Relaxed crystal structures

In2Mo3O12 (Pbcn), relaxed in PBE0:
{"group": "Pbcn", "cell": {"a": 13.515, "b": 9.678, "c": 9.777}, "sites": [["In", "8d", 0.118, 0.2496, 0.0346], ["Mo", "4c", 0, 0.9719, 0.25], ["Mo", "8d", 0.1447, 0.3934, 0.3852], ["O", "8d", 0.0308, 0.3219, 0.4297], ["O", "8d", 0.0636, 0.1319, 0.8665], ["O", "8d", 0.0854, 0.0767, 0.1644], ["O", "8d", 0.1413, 0.4278, 0.9108], ["O", "8d", 0.1665, 0.36, 0.2117], ["O", "8d", 0.2374, 0.3198, 0.4868]]}

Dy2(SeO4)3 (Pbcn), relaxed in HSE06:
{"group": "Pbcn", "cell": {"a": 13.387, "b": 9.616, "c": 9.71}, "sites": [["Dy", "8d", 0.1169, 0.2503, 0.0356], ["Se", "4c", 0, 0.5315, 0.25], ["Se", "8d", 0.1457, 0.1072, 0.3871], ["O", "8d", 0.0367, 0.17, 0.4262], ["O", "8d", 0.0613, 0.3705, 0.8564], ["O", "8d", 0.0798, 0.4349, 0.1675], ["O", "8d", 0.1457, 0.0605, 0.9078], ["O", "8d", 0.1713, 0.1418, 0.2269], ["O", "8d", 0.2287, 0.177, 0.4879]]}

Lu2Mo3O12 (Pbcn), relaxed in HSE06:
{"group": "Pbcn", "cell": {"a": 13.923, "b": 9.906, "c": 9.988}, "sites": [["Lu", "8d", 0.1167, 0.2496, 0.0313], ["Mo", "4c", 0, 0.9718, 0.25], ["Mo", "8d", 0.1431, 0.3889, 0.3892], ["O", "8d", 0.0341, 0.319, 0.4411], ["O", "8d", 0.0655, 0.1303, 0.8599], ["O", "8d", 0.0793, 0.0745, 0.1598], ["O", "8d", 0.1406, 0.4366, 0.9161], ["O", "8d", 0.158, 0.3556, 0.2182], ["O", "8d", 0.2374, 0.3173, 0.4813]]}

In2W3O12 (Pbcn), relaxed in HSE06:
{"group": "Pbcn", "cell": {"a": 13.597, "b": 9.718, "c": 9.818}, "sites": [["In", "8d", 0.1177, 0.2503, 0.0336], ["W", "4c", 0, 0.5275, 0.25], ["W", "8d", 0.1444, 0.1077, 0.3854], ["O", "8d", 0.0308, 0.1805, 0.4322], ["O", "8d", 0.0644, 0.3683, 0.8666], ["O", "8d", 0.0854, 0.4222, 0.1633], ["O", "8d", 0.1404, 0.072, 0.9115], ["O", "8d", 0.1648, 0.1402, 0.2105], ["O", "8d", 0.2385, 0.1814, 0.4858]]}

Er2(SO4)3 (Pbcn), relaxed in HSE06:
{"group": "Pbcn", "cell": {"a": 12.841, "b": 9.175, "c": 9.259}, "sites": [["Er", "8d", 0.1161, 0.2504, 0.0352], ["S", "4c", 0, 0.5335, 0.25], ["S", "8d", 0.1455, 0.1088, 0.3903], ["O", "8d", 0.0434, 0.1671, 0.4311], ["O", "8d", 0.0599, 0.374, 0.8483], ["O", "8d", 0.0724, 0.4418, 0.1679], ["O", "8d", 0.1463, 0.0498, 0.9096], ["O", "8d", 0.167, 0.1427, 0.2384], ["O", "8d", 0.2255, 0.1746, 0.4827]]}
